Relaxed surfaces of LaPt2Ge2 (P4/nmm)

Miller indices refer to the conventional cell with roughly a = 4.4 Å, c = 9.9 Å. A slab's termination, or an adsorbate's site, needn't be the most stable one. Unless it was free, the lattice is the bulk crystal's, which may come from another functional.

A (100) slab (8 Ge, 4 La and 8 Pt atoms), relaxed in RPBE with the first 10 atoms held:
20
Lattice="4.4757 0 0 0 10.1225 0 0 0 22.3536" pbc="T T F"
Pt 3.357 0 10.058
Ge 1.119 1.293 10.058
Pt 1.119 3.809 10.058
Ge 3.357 5.061 10.058
La 1.119 7.551 10.058
Pt 1.119 0 12.296
La 3.357 2.571 12.296
Ge 1.119 5.061 12.296
Pt 3.357 6.314 12.296
Ge 3.357 8.829 12.296
Ge 1.119 5.058 7.663
Ge 3.357 8.892 7.699
Pt 3.357 6.32 7.899
La 3.357 2.598 8.019
Pt 1.119 9.957 8.051
Pt 3.357 0.165 14.302
La 1.119 7.525 14.334
Pt 1.119 3.802 14.454
Ge 1.119 1.23 14.655
Ge 3.357 5.064 14.691

A (100) slab (8 Ge, 4 La and 8 Pt atoms), relaxed in RPBE with the first 10 atoms held:
20
Lattice="4.4757 0 0 0 10.1225 0 0 0 22.3536" pbc="T T F"
Ge 1.119 5.058 6.413
Ge 3.357 8.892 6.449
Pt 3.357 6.32 6.649
La 3.357 2.598 6.769
Pt 1.119 9.957 6.801
Pt 3.357 0 8.808
Ge 1.119 1.293 8.808
Pt 1.119 3.809 8.808
Ge 3.357 5.061 8.808
La 1.119 7.551 8.808
Ge 3.357 8.728 10.912
Pt 1.119 10.086 10.997
La 3.357 2.537 11.115
Ge 1.119 5.02 11.077
Pt 3.357 6.238 11.1
Pt 3.357 0.035 12.972
La 1.119 7.528 13.077
Pt 1.119 3.724 13.231
Ge 1.119 1.12 13.37
Ge 3.357 5.012 13.475

A (100) slab with C added as an adsorbate (1 C, 16 Ge, 8 La and 16 Pt atoms), relaxed in RPBE with the first 20 atoms held:
41
Lattice="8.9515 0 0 0 10.1225 0 0 0 22.3536" pbc="T T F"
Ge 1.119 5.058 6.413
Ge 5.595 5.058 6.413
Ge 3.357 8.892 6.449
Ge 7.833 8.892 6.449
Pt 3.357 6.32 6.649
Pt 7.833 6.32 6.649
La 3.357 2.598 6.769
La 7.833 2.598 6.769
Pt 1.119 9.957 6.801
Pt 5.595 9.957 6.801
Pt 3.357 0 8.808
Pt 7.833 0 8.808
Ge 1.119 1.293 8.808
Ge 5.595 1.293 8.808
Pt 1.119 3.809 8.808
Pt 5.595 3.809 8.808
Ge 3.357 5.061 8.808
Ge 7.833 5.061 8.808
La 1.119 7.551 8.808
La 5.595 7.551 8.808
Ge 3.357 8.735 10.913
Ge 7.833 8.727 10.88
Pt 3.357 6.251 11.041
Pt 1.119 10.091 10.994
Pt 5.594 10.091 10.994
La 3.357 2.521 11.093
La 7.833 2.515 11.11
Ge 1.136 5.025 11.079
Ge 5.578 5.025 11.079
Pt 7.833 6.212 11.156
Pt 7.833 0.079 12.931
Pt 3.357 0.054 12.971
Pt 1.231 3.668 13.21
Pt 5.483 3.668 13.21
La 1.107 7.549 13.184
La 5.607 7.549 13.184
Ge 1.116 1.106 13.373
Ge 5.598 1.106 13.373
Ge 3.357 5.082 13.423
C 7.833 6.652 13.407
Ge 7.833 4.739 13.535

A (100) slab with C added as an adsorbate (1 C, 16 Ge, 8 La and 16 Pt atoms), relaxed in RPBE with the first 20 atoms held:
41
Lattice="8.9515 0 0 0 10.1225 0 0 0 22.3536" pbc="T T F"
Ge 1.119 5.058 6.413
Ge 5.595 5.058 6.413
Ge 3.357 8.892 6.449
Ge 7.833 8.892 6.449
Pt 3.357 6.32 6.649
Pt 7.833 6.32 6.649
La 3.357 2.598 6.769
La 7.833 2.598 6.769
Pt 1.119 9.957 6.801
Pt 5.595 9.957 6.801
Pt 3.357 0 8.808
Pt 7.833 0 8.808
Ge 1.119 1.293 8.808
Ge 5.595 1.293 8.808
Pt 1.119 3.809 8.808
Pt 5.595 3.809 8.808
Ge 3.357 5.061 8.808
Ge 7.833 5.061 8.808
La 1.119 7.551 8.808
La 5.595 7.551 8.808
Ge 3.395 8.722 10.895
Ge 7.94 8.75 10.916
Pt 5.652 10.076 10.937
Pt 1.258 0.062 11.109
La 7.905 2.574 11.097
Ge 5.629 5.028 11.055
Ge 1.15 5.051 11.086
Pt 3.396 6.237 11.102
Pt 7.856 6.256 11.072
La 3.36 2.515 11.167
Pt 7.804 0.113 12.904
La 5.634 7.513 13.082
Pt 3.7 9.965 13.065
Pt 5.62 3.774 13.223
La 1.181 7.543 13.217
Pt 1.128 3.787 13.27
Ge 5.699 1.25 13.388
Ge 0.951 1.248 13.536
Ge 3.375 4.998 13.488
Ge 7.834 5.068 13.471
C 2.063 9.816 14.032

A (100) slab with CH3 added as an adsorbate (1 C, 16 Ge, 3 H, 8 La and 16 Pt atoms), relaxed in RPBE with the first 20 atoms held:
44
Lattice="8.9515 0 0 0 10.1225 0 0 0 22.3536" pbc="T T F"
Ge 1.119 5.058 6.413
Ge 5.595 5.058 6.413
Ge 3.357 8.892 6.449
Ge 7.833 8.892 6.449
Pt 3.357 6.32 6.649
Pt 7.833 6.32 6.649
La 3.357 2.598 6.769
La 7.833 2.598 6.769
Pt 1.119 9.957 6.801
Pt 5.595 9.957 6.801
Pt 3.357 0 8.808
Pt 7.833 0 8.808
Ge 1.119 1.293 8.808
Ge 5.595 1.293 8.808
Pt 1.119 3.809 8.808
Pt 5.595 3.809 8.808
Ge 3.357 5.061 8.808
Ge 7.833 5.061 8.808
La 1.119 7.551 8.808
La 5.595 7.551 8.808
Ge 3.357 8.694 10.928
Ge 7.833 8.766 10.945
Pt 1.197 10.107 11.006
Pt 5.517 10.107 11.006
La 3.357 2.545 11.122
La 7.833 2.541 11.096
Ge 1.103 5.029 11.074
Ge 5.61 5.029 11.074
Pt 3.357 6.201 11.115
Pt 7.833 6.266 11.075
Pt 7.833 0.082 12.971
La 1.162 7.539 13.122
La 5.551 7.539 13.122
Pt 3.357 9.942 13.127
Pt 1.09 3.752 13.236
Pt 5.623 3.752 13.236
Ge 1.145 1.18 13.29
Ge 5.569 1.18 13.29
Ge 3.357 4.958 13.471
Ge 7.833 5.077 13.457
H 3.357 7.692 14.891
C 3.357 8.813 14.982
H 2.482 9.064 15.606
H 4.231 9.064 15.606

A (100) slab with CH3 added as an adsorbate (1 C, 16 Ge, 3 H, 8 La and 16 Pt atoms), relaxed in RPBE with the first 20 atoms held:
44
Lattice="8.9515 0 0 0 10.1225 0 0 0 22.3536" pbc="T T F"
Ge 1.119 5.058 6.413
Ge 5.595 5.058 6.413
Ge 3.357 8.892 6.449
Ge 7.833 8.892 6.449
Pt 3.357 6.32 6.649
Pt 7.833 6.32 6.649
La 3.357 2.598 6.769
La 7.833 2.598 6.769
Pt 1.119 9.957 6.801
Pt 5.595 9.957 6.801
Pt 3.357 0 8.808
Pt 7.833 0 8.808
Ge 1.119 1.293 8.808
Ge 5.595 1.293 8.808
Pt 1.119 3.809 8.808
Pt 5.595 3.809 8.808
Ge 3.357 5.061 8.808
Ge 7.833 5.061 8.808
La 1.119 7.551 8.808
La 5.595 7.551 8.808
Ge 7.793 8.739 10.926
Pt 1.155 0.014 11.032
Ge 3.341 8.743 10.969
Pt 5.513 10.112 10.985
La 3.287 2.521 11.149
La 7.82 2.552 11.069
Ge 1.089 5.027 11.077
Ge 5.566 5.026 11.068
Pt 3.324 6.235 11.086
Pt 7.804 6.241 11.092
Pt 7.701 0.056 12.947
La 1.067 7.524 13.118
La 5.468 7.528 13.129
Ge 5.502 1.244 13.198
Pt 1.037 3.728 13.231
Pt 5.477 3.781 13.235
Pt 3.07 9.878 13.229
Ge 0.953 1.155 13.386
Ge 7.739 5.011 13.448
Ge 3.246 5.033 13.491
C 3.835 9.09 15.073
H 3.604 8.011 15.234
H 4.921 9.239 15.249
H 3.342 9.626 15.895

A (100) slab with CH3 added as an adsorbate (1 C, 16 Ge, 3 H, 8 La and 16 Pt atoms), relaxed in RPBE with the first 20 atoms held:
44
Lattice="8.9515 0 0 0 10.1225 0 0 0 22.3536" pbc="T T F"
Ge 1.119 5.058 6.413
Ge 5.595 5.058 6.413
Ge 3.357 8.892 6.449
Ge 7.833 8.892 6.449
Pt 3.357 6.32 6.649
Pt 7.833 6.32 6.649
La 3.357 2.598 6.769
La 7.833 2.598 6.769
Pt 1.119 9.957 6.801
Pt 5.595 9.957 6.801
Pt 3.357 0 8.808
Pt 7.833 0 8.808
Ge 1.119 1.293 8.808
Ge 5.595 1.293 8.808
Pt 1.119 3.809 8.808
Pt 5.595 3.809 8.808
Ge 3.357 5.061 8.808
Ge 7.833 5.061 8.808
La 1.119 7.551 8.808
La 5.595 7.551 8.808
Ge 3.355 8.693 10.909
Ge 7.831 8.752 10.895
Pt 1.133 10.084 10.993
Pt 5.576 10.082 10.993
La 7.833 2.504 11.105
Ge 1.092 5.016 11.071
Ge 5.619 5.016 11.073
Pt 7.831 6.261 11.078
La 3.354 2.547 11.171
Pt 3.356 6.19 11.202
Pt 3.352 0.013 12.968
Pt 7.831 0.007 12.988
La 1.069 7.579 13.043
La 5.633 7.575 13.053
Pt 1.061 3.712 13.237
Pt 5.669 3.683 13.218
Ge 1.119 1.107 13.369
Ge 5.589 1.091 13.374
Ge 7.834 5.039 13.449
Ge 3.367 4.859 13.47
C 3.483 6.076 15.174
H 2.929 7.035 15.198
H 4.533 6.291 15.448
H 3.086 5.449 15.985

A (100) slab with CH3 added as an adsorbate (1 C, 16 Ge, 3 H, 8 La and 16 Pt atoms), relaxed in RPBE with the first 20 atoms held:
44
Lattice="8.9515 0 0 0 10.1225 0 0 0 22.3536" pbc="T T F"
Ge 1.119 5.058 6.413
Ge 5.595 5.058 6.413
Ge 3.357 8.892 6.449
Ge 7.833 8.892 6.449
Pt 3.357 6.32 6.649
Pt 7.833 6.32 6.649
La 3.357 2.598 6.769
La 7.833 2.598 6.769
Pt 1.119 9.957 6.801
Pt 5.595 9.957 6.801
Pt 3.357 0 8.808
Pt 7.833 0 8.808
Ge 1.119 1.293 8.808
Ge 5.595 1.293 8.808
Pt 1.119 3.809 8.808
Pt 5.595 3.809 8.808
Ge 3.357 5.061 8.808
Ge 7.833 5.061 8.808
La 1.119 7.551 8.808
La 5.595 7.551 8.808
Ge 3.35 8.724 10.911
Ge 7.839 8.724 10.911
Pt 1.119 10.076 10.986
Pt 5.594 10.097 11
La 3.345 2.571 11.129
La 7.844 2.57 11.129
Ge 5.595 5.034 11.076
Pt 3.339 6.232 11.103
Pt 7.85 6.232 11.103
Ge 1.119 4.91 11.177
Pt 3.36 0.043 12.96
Pt 7.828 0.043 12.96
La 1.119 7.544 13.081
La 5.595 7.567 13.085
Pt 5.595 3.73 13.229
Ge 1.119 1.142 13.332
Ge 5.594 1.143 13.385
Pt 1.12 3.746 13.472
Ge 3.408 5.072 13.491
Ge 7.782 5.071 13.491
C 1.121 3.604 15.615
H 0.224 3.068 15.953
H 2.016 3.066 15.952
H 1.123 4.608 16.058

A (100) slab (16 Ge, 8 La and 16 Pt atoms), relaxed in RPBE with the first 20 atoms held:
40
Lattice="8.9515 0 0 0 10.1225 0 0 0 22.3536" pbc="T T F"
Ge 1.119 5.058 6.413
Ge 5.595 5.058 6.413
Ge 3.357 8.892 6.449
Ge 7.833 8.892 6.449
Pt 3.357 6.32 6.649
Pt 7.833 6.32 6.649
La 3.357 2.598 6.769
La 7.833 2.598 6.769
Pt 1.119 9.957 6.801
Pt 5.595 9.957 6.801
Pt 3.357 0 8.808
Pt 7.833 0 8.808
Ge 1.119 1.293 8.808
Ge 5.595 1.293 8.808
Pt 1.119 3.809 8.808
Pt 5.595 3.809 8.808
Ge 3.357 5.061 8.808
Ge 7.833 5.061 8.808
La 1.119 7.551 8.808
La 5.595 7.551 8.808
Ge 3.347 8.731 10.917
Ge 7.823 8.731 10.916
Pt 1.106 10.091 10.999
Pt 5.582 10.091 10.999
La 3.347 2.537 11.135
La 7.825 2.537 11.136
Ge 1.113 5.022 11.081
Ge 5.589 5.021 11.08
Pt 3.351 6.237 11.097
Pt 7.826 6.238 11.098
Pt 3.341 0.032 12.98
Pt 7.816 0.031 12.979
La 1.11 7.538 13.084
La 5.583 7.537 13.083
Pt 1.104 3.723 13.231
Pt 5.576 3.723 13.23
Ge 1.102 1.118 13.379
Ge 5.579 1.119 13.378
Ge 3.341 5.033 13.48
Ge 7.816 5.028 13.476
